Relaxed structures from a DFT study of interstitial O near the interface of amorphous HfO2 on amorphous SiO2

They can include metastable forms and reference structures, such as a clean host or a free molecule. Learned potentials proposed many of the starting structures, and made any amorphous part.

A periodic cell (Hf40O150Si35), relaxed in r2SCAN:
225
Lattice="11 0 0 0 11 0 0 0 24.3671" pbc="T T T"
Si 8.386 2.33 0.025
Hf 8.152 7.364 0.009
O 3.2 1.751 0.165
O 7.728 0.948 0.527
O 1.287 3.269 0.542
Hf 3.571 10.55 0.635
O 0.827 8.53 0.653
Hf 4.667 7.377 1.046
O 9.445 2.916 1.144
Hf 10.698 4.634 1.09
O 9.014 5.914 1.198
Hf 10.777 10.286 1.269
O 8.927 8.993 1.381
O 5.207 9.397 1.421
O 6.587 6.795 1.497
Hf 7.111 10.195 1.452
O 1.52 0.292 1.561
Hf 2.207 2.148 2.111
O 0.693 5.838 2.333
O 2.821 9.176 2.267
O 3.887 0.751 2.361
O 9.847 0.593 2.47
O 3.483 6.692 2.472
Hf 7.628 5.291 2.63
O 3.806 3.44 2.676
O 6.276 0.44 2.776
O 7.171 3.164 2.776
O 0.105 9.122 3.015
Hf 5.423 2.142 3.094
Hf 1.576 7.641 3.1
Hf 9.035 2.218 3.205
O 0.711 3.155 3.273
O 9.434 4.407 3.262
O 7.436 9.379 3.333
Hf 9.213 8.421 3.456
O 5.864 5.367 3.705
Hf 3.892 5.186 3.786
Hf 2.807 10.403 3.772
O 2.186 1.284 4.063
O 8.057 6.73 4.051
Hf 0.151 5.024 4.298
O 8.07 0.831 4.441
O 10.678 7.088 4.38
O 2.071 5.962 4.55
O 2.321 8.671 4.777
Hf 6.408 10.43 4.752
O 4.372 10.242 4.929
O 5.404 1.683 4.968
O 9.881 2.473 5.163
Hf 0.939 2.13 5.301
O 9.258 9.13 5.343
O 3.81 3.918 5.409
O 5.991 8.394 5.378
Hf 6.526 6.38 5.49
O 4.416 6.401 5.551
O 0.197 0.231 5.809
O 1.202 4.032 5.775
O 7.309 4.521 5.881
Hf 9.086 0.321 6.081
O 10.015 5.325 6.056
Hf 4.046 8.463 6.134
Hf 9.82 7.345 6.276
Hf 4.348 2.331 6.583
Hf 8.865 3.684 6.63
Hf 2.68 5.241 6.626
O 7.162 10.697 6.626
O 2.341 1.75 6.776
O 7.955 6.942 6.994
O 8.334 1.825 7.195
O 0.437 8.052 7.17
O 2.697 9.836 7.396
Hf 0.723 10.086 7.368
O 4.83 0.572 7.537
O 3.095 7.092 7.46
O 5.867 2.909 7.786
O 9.676 10.342 7.827
O 5.003 8.799 7.906
O 10.988 3.098 8.001
O 3.372 3.782 8.013
O 1.2 5.551 8.052
Hf 6.718 0.989 8.248
O 5.707 5.833 8.213
O 8.734 4.278 8.556
Hf 1.749 2.28 8.672
O 0.784 0.516 8.793
Hf 1.653 7.44 8.849
Hf 7.7 6.098 8.867
Hf 3.968 10.383 8.988
Hf 10.744 4.678 9.245
O 9.721 6.56 9.204
Hf 5.056 4.105 9.354
Hf 4.866 7.423 9.356
O 3.321 1.32 9.548
O 0.393 8.988 9.548
O 6.065 10.483 9.599
O 8.361 1.2 9.681
O 3.139 8.554 9.702
O 6.921 7.652 9.807
Hf 9.973 10.899 9.787
O 3.686 5.876 9.955
O 5.913 2.261 10.196
O 6.838 4.713 10.245
O 1.321 3.589 10.31
O 0.982 6.314 10.524
Hf 7.913 2.996 10.626
O 9.015 9.315 10.667
O 9.797 3.764 10.925
Hf 10.365 7.733 10.878
Hf 7.014 9.39 11.018
O 3.932 3.697 11.081
O 10.745 0.964 11.21
O 5.104 8.356 11.306
O 3.9 10.629 11.303
Hf 4.215 1.713 11.451
Hf 2.532 5.121 11.478
O 9.017 6.662 11.934
Hf 0.211 2.671 11.952
Si 4.179 9.336 12.229
O 7.327 10.945 12.158
O 2.326 1.909 12.318
O 7.836 2.491 12.494
O 0.314 8.1 12.549
O 1.057 4.411 12.944
O 5.425 1.586 12.994
O 3.497 5.964 12.972
O 7.272 8.235 12.969
O 2.938 8.714 13.045
Si 7.002 1.22 13.088
Si 8.424 7.108 13.342
O 5.239 9.762 13.419
Si 1.856 1.462 13.835
O 0.33 1.957 13.818
O 2.009 10.895 14.016
Si 0.061 7.748 14.096
O 9.702 4.21 14.206
O 7.748 5.911 14.18
Si 6.186 8.685 14.155
Si 4.352 6.056 14.325
O 9.458 7.895 14.321
Si 0.28 4.677 14.38
O 5.389 7.32 14.408
Si 2.35 9.394 14.41
O 5.106 4.625 14.528
O 7.505 0.897 14.594
O 0.439 6.26 14.554
O 2.854 2.2 14.85
O 1.002 8.717 14.971
Si 8.455 4.778 15.105
O 7.09 9.368 15.306
O 3.481 9.345 15.566
O 7.272 3.814 15.68
O 0.825 4.006 15.728
O 3.473 6.282 15.679
Si 7.758 10.82 15.751
Si 5.655 3.922 15.893
O 5.016 2.462 16.219
O 9.329 10.838 16.211
Si 3.461 2.024 16.337
O 9.211 5.43 16.374
O 0.414 1.511 16.683
O 3.137 0.548 16.881
Si 0.986 3.025 16.992
O 6.956 0.235 17.078
O 5.128 4.853 17.132
Si 4.202 6.197 17.129
Si 3.435 9.981 17.056
Si 10.181 0.662 17.336
O 2.578 2.987 17.301
O 5.245 7.407 17.426
O 4.808 9.954 17.837
Si 8.906 5.697 17.933
O 2.419 9.068 17.916
O 7.547 6.496 18.045
O 9.258 1.805 18.052
O 3.055 6.407 18.244
Si 6.271 10.383 18.247
O 0.202 3.562 18.302
O 10.111 6.55 18.547
Si 6.421 7.488 18.545
O 10.728 10.668 18.508
O 7.034 8.988 18.581
O 8.704 4.291 18.696
Si 9.762 3.099 18.889
Si 2.604 7.819 18.94
O 6.222 0.311 19.547
O 1.226 7.55 19.653
Si 10.687 7.247 19.87
O 5.911 7 20.006
Si 10.226 10.265 20.011
O 3.653 8.252 20.09
O 9.981 8.676 20.145
O 8.804 10.974 20.199
O 9.871 2.788 20.474
Si 7.345 0.411 20.689
Si 4.692 7.414 20.999
O 7.409 1.95 21.119
O 10.544 6.247 21.134
O 0.273 10.789 21.144
Si 8.687 2.83 21.566
O 3.951 6.127 21.638
O 8.084 4.304 21.789
O 6.945 10.437 21.878
O 5.247 8.403 22.144
O 5.465 4.2 22.502
Si 0.708 0.192 22.653
O 1.346 1.698 22.661
Si 10.86 6.63 22.679
O 1.284 7.464 22.661
Si 4.11 5.03 22.835
Si 5.948 9.67 22.847
O 2.893 3.929 22.863
Si 6.97 4.579 22.936
O 9.207 2.247 22.986
O 9.684 7.592 23.202
O 1.921 10.138 23.172
O 7.1 6.136 23.269
O 4.921 10.695 23.536
Si 2.204 2.683 23.633
O 10.962 5.338 23.65
Si 1.783 8.552 23.729
O 10.569 10.949 23.755
O 6.964 9.04 23.987
O 7.316 3.579 24.21
O 4.261 5.818 24.236
O 3.33 8.452 24.21

A periodic cell (Hf80O301Si70, charge +2), relaxed in HSE06:
451
Lattice="11 11 0 -11 11 0 0 0 24.3671" pbc="T T T"
O 7.1 14.664 0.004
Si -2.607 13.414 0.05
Hf 3.291 10.744 0.228
Si 8.1 13.361 0.164
Hf -2.93 18.438 0.17
Hf -7.344 10.72 0.303
O 1.279 3.272 0.532
O 0.875 8.581 0.451
O -3.504 12.156 0.509
O 1.549 14.031 0.457
Hf 4.263 7.556 0.914
O -1.645 2.925 1.049
Hf -6.402 7.265 1.02
O 7.357 12.147 1.016
O 1.158 19.519 0.956
Hf -0.371 4.682 1.063
O -2.082 5.856 1.111
Hf -0.158 10.196 1.148
O -1.405 13.794 1.113
O 6.149 8.068 1.165
O -5.772 9.504 1.232
O -1.99 8.804 1.311
O 1.551 11.303 1.264
Hf 0.114 15.311 1.267
O 8.935 9.115 1.363
Hf 6.993 10.03 1.427
Hf -0.164 21.268 1.396
O -4.493 6.768 1.457
Hf -3.523 10.356 1.476
O -9.179 11.041 1.726
O 3.41 9.257 1.895
O 3.916 11.905 1.875
O -6.887 11.865 2.045
Hf -8.607 13.14 2.018
O -2.555 17.484 1.989
O -1.68 11.204 2.079
O -6.755 9.197 2.225
Hf 2.243 13.116 2.249
O 0.4 17.038 2.248
O 0.572 5.927 2.33
O 9.849 11.567 2.387
O 3.32 17.671 2.4
O 3.364 6.692 2.493
Hf -3.439 5.258 2.579
O 4.107 14.281 2.599
O -7.025 14.439 2.602
O 7.232 14.182 2.831
O 0.388 2.246 2.932
O 0.154 9.065 2.903
O -4.667 11.293 2.883
Hf 5.613 12.95 2.873
O -3.558 14.035 2.937
O 1.643 15.008 2.865
O 5.706 10.806 2.964
Hf -5.368 13.134 2.99
O -0.046 20.055 3.04
Hf -1.926 2.193 3.142
Hf 1.386 18.594 3.053
O -1.428 4.34 3.15
Hf 1.565 7.604 3.243
O 7.373 9.119 3.226
O -3.535 9.203 3.216
O 0.329 12.849 3.188
Hf -1.712 12.941 3.194
O -1.219 15.183 3.223
O 1.158 3.428 3.311
Hf -1.887 19.166 3.298
Hf -1.751 8.338 3.42
Hf -3.127 16.052 3.374
Hf 3.625 10.432 3.534
O -5.229 5.394 3.597
Hf -7.752 10.514 3.559
Hf 3.76 16.026 3.649
O -5.086 16.418 3.706
Hf 3.94 5.183 3.778
O -2.891 6.624 3.968
O -8.484 12.311 4.031
O 2.523 12.046 4.056
O -8.488 8.823 4.314
O 7.977 11.734 4.265
Hf 0.285 16.055 4.341
Hf 0.064 5.123 4.354
O -2.7 11.57 4.407
O -0.261 18.09 4.401
O -0.244 7.171 4.483
O 2.678 8.762 4.484
O 2.03 5.971 4.573
O 2.072 17.04 4.603
O -2.811 17.703 4.577
Hf -4.407 10.229 4.75
O 5.294 12.759 4.751
Hf 6.603 10.043 4.857
O -5.569 12.872 4.859
O -6.453 10.302 4.997
O -1.117 2.441 5.108
Hf 1.038 2.092 5.168
O 9.052 9.128 5.245
O 4.622 10.163 5.222
Hf 1.005 12.839 5.209
O 3.649 3.878 5.327
O -4.979 8.301 5.325
O -1.863 9.048 5.322
O -1.074 13.301 5.293
O 3.78 14.92 5.349
Hf -4.529 6.271 5.424
O 6.033 8.143 5.504
O -3.403 15.428 5.516
O 4.409 17.358 5.533
O 0.195 0.244 5.639
O 4.369 6.273 5.603
O 1.23 14.818 5.619
O 1.059 4.006 5.781
O -3.674 4.465 5.782
O 0.195 11.089 5.861
Hf -4.531 17.211 5.874
O -1.062 5.389 6.041
Hf 9.082 11.36 5.962
Hf -6.931 8.433 6.071
O -0.883 16.316 6.069
Hf 4.028 8.392 6.186
Hf -1.904 11.334 6.204
Hf -1.32 18.354 6.184
Hf -1.256 7.397 6.372
Hf -6.682 13.295 6.473
Hf 4.368 13.276 6.458
Hf -2.129 3.67 6.606
Hf 2.594 5.187 6.612
O -3.832 10.708 6.648
Hf 2.687 16.212 6.576
O 7.217 10.677 6.657
O 2.368 12.649 6.75
O -8.712 12.725 6.72
Hf -1.934 14.627 6.666
O -3.116 6.887 6.987
O 8.301 12.826 7.099
O 0.348 19.09 7.072
O 0.434 8.045 7.192
O -8.307 9.778 7.246
O -2.716 12.855 7.237
O -3.021 17.824 7.17
Hf 0.728 21.114 7.198
O 2.699 9.751 7.413
O 3.046 18.083 7.37
O 3.052 7.032 7.459
Hf 0.737 10.061 7.48
O -6.212 11.588 7.508
O 4.823 11.574 7.554
O 9.719 10.406 7.695
O -5.187 13.936 7.667
O 5.846 13.889 7.704
O -6.019 8.764 7.832
O 5.004 8.741 7.932
O -1.333 10.252 7.87
O -0.049 3.072 8.05
O 3.331 3.735 7.963
O -0.031 14.119 7.975
O 3.353 14.731 7.952
O 1.191 16.526 7.997
O 1.154 5.526 8.054
O 5.786 5.799 8.098
O -5.322 5.794 8.201
Hf 6.714 11.989 8.228
Hf -4.351 12.011 8.257
O -2.281 4.276 8.521
Hf 1.718 2.262 8.646
Hf 1.771 13.28 8.613
O -2.26 15.264 8.56
O -10.168 11.453 8.688
Hf 1.576 18.442 8.733
O 0.716 11.559 8.824
Hf -3.339 6.071 8.869
Hf 1.636 7.4 8.867
Hf -7.079 10.35 8.916
Hf 3.993 10.364 8.991
Hf -3.248 17.063 9.044
O -1.3 6.56 9.18
Hf -0.284 4.657 9.267
Hf -6.177 7.393 9.314
Hf -5.967 15.049 9.299
Hf 5.033 15.061 9.31
Hf -0.232 15.673 9.27
O -1.258 17.52 9.281
Hf 4.85 7.393 9.401
O -7.714 12.28 9.516
O 0.342 19.972 9.512
O -7.912 8.525 9.595
O 0.399 8.966 9.582
O -5.01 10.457 9.574
O 6.055 10.464 9.583
O 8.359 12.177 9.621
O 3.268 12.283 9.55
O 3.141 8.503 9.706
Hf 10.005 10.86 9.685
O -2.674 12.156 9.687
O -4.135 7.637 9.777
Hf -1.067 10.883 9.841
O 6.874 7.626 9.854
O 3.7 16.831 9.937
O 3.72 5.81 9.95
O -5.103 13.23 10.079
O 5.889 13.231 10.14
O -4.184 4.663 10.208
O -4.212 15.661 10.248
O 1.305 3.564 10.321
O 1.316 14.566 10.293
O 0.975 6.267 10.524
O 1 17.312 10.468
O 9.009 9.322 10.626
Hf -3.093 13.951 10.626
Hf 7.891 13.953 10.6
O -2.022 9.275 10.676
O -1.233 3.729 10.916
Hf -0.669 7.698 10.889
O -1.212 14.719 10.916
Hf -0.624 18.742 10.887
Hf -4.044 9.356 11.002
Hf 7.012 9.392 11.012
O -7.085 14.644 11.034
O 3.898 14.665 11.05
O -0.214 0.967 11.068
O -5.962 8.329 11.264
O 5.078 8.364 11.323
O -7.174 10.579 11.272
O 3.88 10.614 11.302
O -0.334 11.926 11.286
Hf -6.854 12.656 11.412
Hf 2.526 5.062 11.502
Hf 4.176 12.697 11.45
Hf 2.527 16.122 11.461
Hf 0.18 2.631 11.942
O -2.049 6.623 11.888
Hf 0.226 13.645 11.948
O -2.043 17.681 11.891
O -3.704 10.902 12.146
Si -6.876 9.3 12.208
O 7.29 10.935 12.151
Si 4.149 9.335 12.252
O -8.691 12.898 12.323
O 2.304 12.874 12.365
O -3.214 13.447 12.474
O 7.821 13.463 12.465
O 0.292 7.943 12.569
O 0.322 19.017 12.558
O -5.618 12.543 12.919
O 0.982 15.428 12.936
O 1.027 4.335 12.984
O 3.456 5.892 13.035
O -3.776 8.177 12.951
O 7.244 8.244 12.961
O -8.099 8.676 13.044
O 5.409 12.589 12.969
O 3.466 16.936 12.979
O 2.899 8.727 13.064
Si -4.051 12.178 13.064
Si 6.977 12.213 13.076
Si -2.633 7.034 13.311
Si -2.615 18.101 13.318
O -5.797 9.716 13.379
O 5.196 9.764 13.445
O 0.293 1.869 13.79
Si -9.166 12.435 13.834
O 0.304 13.012 13.834
Si 1.79 12.411 13.871
O 1.779 10.831 13.993
O -8.956 10.876 13.987
O -3.296 5.826 14.137
Si 0.016 7.616 14.117
Si -4.851 8.651 14.136
Si 6.157 8.68 14.148
Si 0.035 18.717 14.108
O -1.351 4.126 14.199
O -3.287 16.91 14.161
O -1.588 7.784 14.3
Si 4.302 17.041 14.345
O -1.568 18.873 14.286
Si 0.227 4.564 14.427
Si 4.338 6.035 14.375
O -5.651 7.296 14.42
O 5.355 7.315 14.365
Si -8.689 9.37 14.402
Si 2.237 9.369 14.415
O -1.332 15.253 14.362
Si 0.259 15.673 14.41
O 0.393 6.144 14.623
O -3.608 11.888 14.588
O 7.497 11.893 14.571
O -5.906 15.613 14.598
O 5.042 15.609 14.553
O 0.43 17.253 14.611
O 2.831 13.014 14.919
O -8.215 13.191 14.874
O 0.941 8.608 14.977
O 0.937 19.743 14.951
Si -2.602 4.705 15.086
Si -2.595 15.865 15.196
O -3.947 9.356 15.27
O 7.06 9.365 15.293
O -7.595 9.29 15.582
O 3.327 9.401 15.604
Si -3.293 10.808 15.726
O 7.2 14.781 15.681
O 0.849 15.001 15.742
O 3.418 17.271 15.694
O 0.693 3.863 15.796
O 3.555 6.306 15.783
Si 7.668 10.832 15.752
O -3.742 14.85 15.752
Si 5.591 14.91 15.914
Si -5.364 14.886 15.951
O -1.706 10.866 16.109
O -6.037 13.431 16.227
O 4.986 13.444 16.231
O 9.191 10.852 16.331
O -1.846 5.32 16.367
Si -7.595 12.998 16.354
Si 3.458 12.968 16.403
O -1.952 16.67 16.448
O 0.417 12.494 16.633
O 0.306 1.408 16.863
O -7.91 11.512 16.87
O 6.753 11.267 17
Si 0.985 13.997 16.989
Si 0.901 2.926 17.093
Si -7.621 9.949 17.058
Si 3.383 9.944 17.122
O -4.041 11.182 17.097
O 3.233 11.534 17.086
Si 4.368 6.201 17.189
Si -0.832 11.642 17.243
O -5.889 15.758 17.225
O 5.037 15.823 17.154
Si 4.122 17.173 17.154
O 2.503 2.915 17.344
O 5.606 7.238 17.337
O 2.568 13.959 17.318
O -5.811 7.356 17.448
Si 10.03 11.616 17.498
O 4.801 9.684 17.795
O -6.215 9.906 17.766
Si -2.132 5.637 17.914
O -3.501 6.422 18.002
O -8.626 9.076 17.976
O 2.374 9.092 18.048
O -1.721 12.756 18.031
Si -2.01 16.713 18.058
Si -4.767 10.314 18.227
Si 6.2 10.335 18.171
O 9.162 12.772 18.253
O 0.211 14.489 18.318
O 2.981 17.428 18.276
O 0.165 3.473 18.433
O -0.927 6.542 18.443
O 3.343 6.558 18.372
O -0.287 10.586 18.355
Si -4.606 7.422 18.523
O -4.004 8.921 18.549
O 7.135 9.053 18.488
Si 6.555 7.546 18.607
O -2.296 15.222 18.584
O -3.209 17.577 18.601
O 10.436 10.572 18.681
O -0.684 17.352 18.712
O -2.292 4.294 18.79
Si -1.247 14.051 18.868
Si -1.283 3.074 19.048
Si 2.587 18.839 19.009
Si 2.631 7.846 19.057
O 6.082 11.224 19.488
O 1.242 7.324 19.585
O -4.879 11.198 19.562
Si -0.322 7.174 19.777
Si -0.843 10.22 19.835
O 1.26 18.613 19.85
O -2.286 10.896 19.932
O -5.07 6.946 20.003
O 5.832 7.258 20.022
Si -0.254 18.157 20.04
O -7.288 8.278 20.092
O -0.955 8.634 20.056
Si 9.99 10.127 20.178
O 3.502 8.345 20.342
O -1.107 19.519 20.278
O -1.225 13.846 20.476
O 8.535 10.728 20.551
Si -3.66 11.372 20.589
O -1.211 2.789 20.656
Si 7.103 11.459 20.692
O 7.304 13.04 20.818
O -0.573 6.179 21.035
Si -6.252 7.433 20.992
O 0.09 10.861 20.997
O -3.624 12.916 21.004
Si 4.682 7.543 21.101
O 0.088 21.689 21.26
O -0.371 17.198 21.351
Si -2.436 13.863 21.538
Si -2.511 2.772 21.619
O 3.95 17.189 21.647
O 4.053 6.18 21.708
O -3.852 10.402 21.843
O -3.099 15.308 21.835
O -3.01 4.255 21.967
O 6.338 10.938 22.007
O -5.621 8.409 22.122
O 5.36 8.473 22.263
O 1.124 7.483 22.462
Si 0.498 11.254 22.494
O 1.072 12.775 22.512
O 5.347 15.172 22.532
O 1.209 1.694 22.624
Si -0.263 6.584 22.569
Si -10.386 11.165 22.7
O 2.755 14.965 22.68
O 2.797 3.963 22.783
Si -4.92 9.7 22.777
O -5.609 15.197 22.762
Si 3.995 16.03 22.779
Si 4.028 5.06 22.888
O 1.776 10.212 22.907
Si -0.096 17.48 22.921
O 1.288 18.387 22.936
Si -4.182 4.602 23.024
Si 6.102 9.708 22.973
O 8.663 12.99 23.049
O -1.919 13.27 22.955
O -1.451 7.516 23.105
Si -4.085 15.612 23.087
O -9.125 10.124 23.237
O -4.083 6.168 23.279
O -6.011 10.779 23.273
Si 2.201 13.595 23.347
Si 1.671 8.612 23.432
Si 2.071 2.733 23.538
O -3.98 17.148 23.516
O -1.267 18.371 23.549
O -0.071 5.352 23.603
O 7.469 9.282 23.723
O -0.545 10.885 23.656
O 3.341 12.514 23.692
O 3.243 8.577 23.828
O 10.587 10.949 23.894
O 0.023 16.168 23.868
Si 1.856 19.54 23.866
O -4.009 9.18 24.058
O -7.56 8.555 24.185
O 4.069 16.77 24.222
O 4.004 5.861 24.289
O 5.299 10.292 24.301
Hf -2.923 7.368 24.356
O -7.894 12.746 24.351
O -3.587 14.72 24.361
